Relaxed structures: InAs0.375Sb0.625/In0.5625Al0.4375Sb on InP0.125Sb0.875(001)

Each layer is strained to the substrate's lattice, and an alloy is one quasirandom cell.

Bulk InAs0.375Sb0.625, strained in its (001) plane (InAs0.375Sb0.625), relaxed in r2SCAN+rVV10:
{"group": "Pm", "cell": {"a": 9.117, "b": 9.117, "c": 12.519, "beta": 90.0}, "sites": [["As", "1a", 0.0038, 0, 0.4319], ["As", "1a", 0.496, 0, 0.9427], ["As", "1a", 0.4972, 0, 0.4327], ["As", "1b", 0.4955, 0.5, 0.4333], ["As", "2c", 0.2545, 0.2468, 0.193], ["In", "1a", 0.2516, 0, 0.3124], ["In", "1a", 0.2619, 0, 0.8173], ["In", "1a", 0.7373, 0, 0.8212], ["In", "1a", 0.7499, 0, 0.324], ["In", "1b", 0.2502, 0.5, 0.8079], ["In", "1b", 0.2608, 0.5, 0.3053], ["In", "1b", 0.7375, 0.5, 0.3165], ["In", "1b", 0.7497, 0.5, 0.8124], ["In", "2c", 0.0009, 0.2373, 0.5555], ["In", "2c", 0.0124, 0.2495, 0.0736], ["In", "2c", 0.489, 0.2386, 0.0653], ["In", "2c", 0.4983, 0.2493, 0.5474], ["Sb", "1a", 0.0031, 0, 0.9416], ["Sb", "1b", 0.0025, 0.5, 0.4335], ["Sb", "1b", 0.0038, 0.5, 0.942], ["Sb", "1b", 0.4963, 0.5, 0.942], ["Sb", "2c", 0.2534, 0.2458, 0.6828], ["Sb", "2c", 0.746, 0.246, 0.6834], ["Sb", "2c", 0.7471, 0.2466, 0.1907]]}

Bulk In0.5625Al0.4375Sb, strained in its (001) plane (7 Al, 9 In and 16 Sb atoms), relaxed in r2SCAN+rVV10:
32
Lattice="9.1174 0 0 0 9.1174 0 0 0 12.5368" pbc="T T T"
Al 4.591 4.589 0.823
In 9.087 4.59 0.829
In 4.591 9.087 0.83
In 9.085 9.083 0.834
Sb 2.365 4.655 2.328
Sb 6.753 4.56 2.427
Sb 2.28 9.021 2.45
Sb 6.836 0.001 2.548
In 2.292 2.322 3.94
Al 6.823 2.323 3.945
Al 2.293 6.793 3.934
Al 6.824 6.797 3.94
Sb -0.001 6.74 5.387
Sb 4.559 6.751 5.41
Sb 4.654 2.365 5.508
Sb 9.021 2.373 5.484
Al 4.587 4.589 7.006
Al 9.089 4.588 7.002
In 4.59 9.087 7.008
In 9.084 9.086 7.003
Sb 2.28 4.562 8.423
Sb 6.837 4.656 8.521
Sb 2.287 0.003 8.597
Sb 6.827 9.024 8.697
In 2.3 2.333 10.164
In 6.82 2.329 10.165
In 2.298 6.789 10.163
Al 6.822 6.791 10.164
Sb 9.023 6.826 11.677
Sb 0.002 2.286 11.777
Sb 4.656 6.742 11.754
Sb 4.561 2.374 11.853

A superlattice of the two layers (11 Al, 11 As, 37 In and 37 Sb atoms), relaxed in r2SCAN:
96
Lattice="9.1174 0 0 0 9.1174 0 0 0 37.5936" pbc="T T T"
In 4.461 0.009 0.802
In 0.105 4.579 0.829
In 4.46 4.553 0.803
In 0.105 9.098 0.795
Sb 6.835 9.115 2.343
As 2.288 0.011 2.353
As 2.296 4.548 2.365
Sb 6.827 4.561 2.355
In 2.348 6.841 3.806
In 2.288 2.277 3.857
In 6.837 2.276 3.99
In 6.745 6.842 3.971
As 0.029 2.279 5.375
As 4.533 2.277 5.375
As 4.51 6.839 5.4
Sb 0.027 6.839 5.451
In 4.542 0.01 6.841
In 4.542 4.548 6.841
In 0.011 0.13 6.954
In 0.011 4.429 6.954
Sb 2.313 0.042 8.555
Sb 6.801 0.039 8.559
Sb 2.311 4.516 8.558
Sb 6.802 4.519 8.562
In 2.279 6.84 10.136
In 6.84 6.84 10.188
In 2.384 2.276 10.254
In 6.722 2.276 10.298
Sb 0.027 2.268 11.829
As 4.521 2.277 11.822
Sb 0.035 6.847 11.836
Sb 4.528 6.839 11.819
In 4.46 0.108 13.373
In 4.461 4.45 13.367
In 0.114 0.007 13.519
In 0.117 4.551 13.479
Sb 6.81 4.51 14.948
As 2.346 0.033 15.009
Sb 6.788 0.045 14.984
As 2.329 4.522 14.977
In 2.417 6.822 16.403
In 2.316 2.292 16.519
In 6.676 6.821 16.519
In 6.816 2.294 16.676
Sb 0.01 6.849 17.918
As 0.041 2.269 18
As 4.525 2.373 18.104
As 4.525 6.743 18.077
Al 4.547 4.561 19.402
In 0.009 0.07 19.511
In 0.01 4.488 19.468
In 4.546 9.113 19.47
Sb 6.736 4.544 21.007
Sb 2.381 4.62 20.994
Sb 6.826 0.018 21.163
Sb 2.287 9.054 21.153
Al 6.825 6.79 22.543
Al 6.805 2.331 22.583
Al 2.294 6.784 22.579
In 2.312 2.332 22.653
Sb 9.108 6.739 24.031
Sb 9.006 2.374 24.143
Sb 4.57 6.748 24.055
Sb 4.674 2.365 24.204
Al 4.593 4.599 25.683
Al 9.084 4.591 25.665
In 4.595 9.074 25.687
In 9.079 9.083 25.673
Sb 2.278 4.567 27.099
Sb 6.841 4.661 27.2
Sb 2.285 0.003 27.285
Sb 6.83 9.024 27.388
In 2.301 2.343 28.865
In 6.824 2.338 28.856
In 2.299 6.785 28.864
Al 6.825 6.786 28.855
Sb 9.017 6.81 30.38
Sb 9.114 2.298 30.491
Sb 4.667 6.73 30.46
Sb 4.571 2.386 30.565
Al 4.609 4.593 32.106
In 9.074 4.595 32.111
In 4.609 9.084 32.065
In 9.068 9.074 32.064
Sb 2.368 4.671 33.594
Sb 2.278 9.007 33.645
Sb 6.756 4.566 33.765
Sb 6.84 9.112 33.817
In 2.277 2.294 35.135
Al 2.299 6.824 35.193
Al 6.833 2.292 35.266
Al 6.823 6.827 35.283
Sb 4.592 2.278 36.742
Sb 0.044 6.82 36.69
Sb 4.519 6.84 36.726
Sb 9.08 2.296 36.76
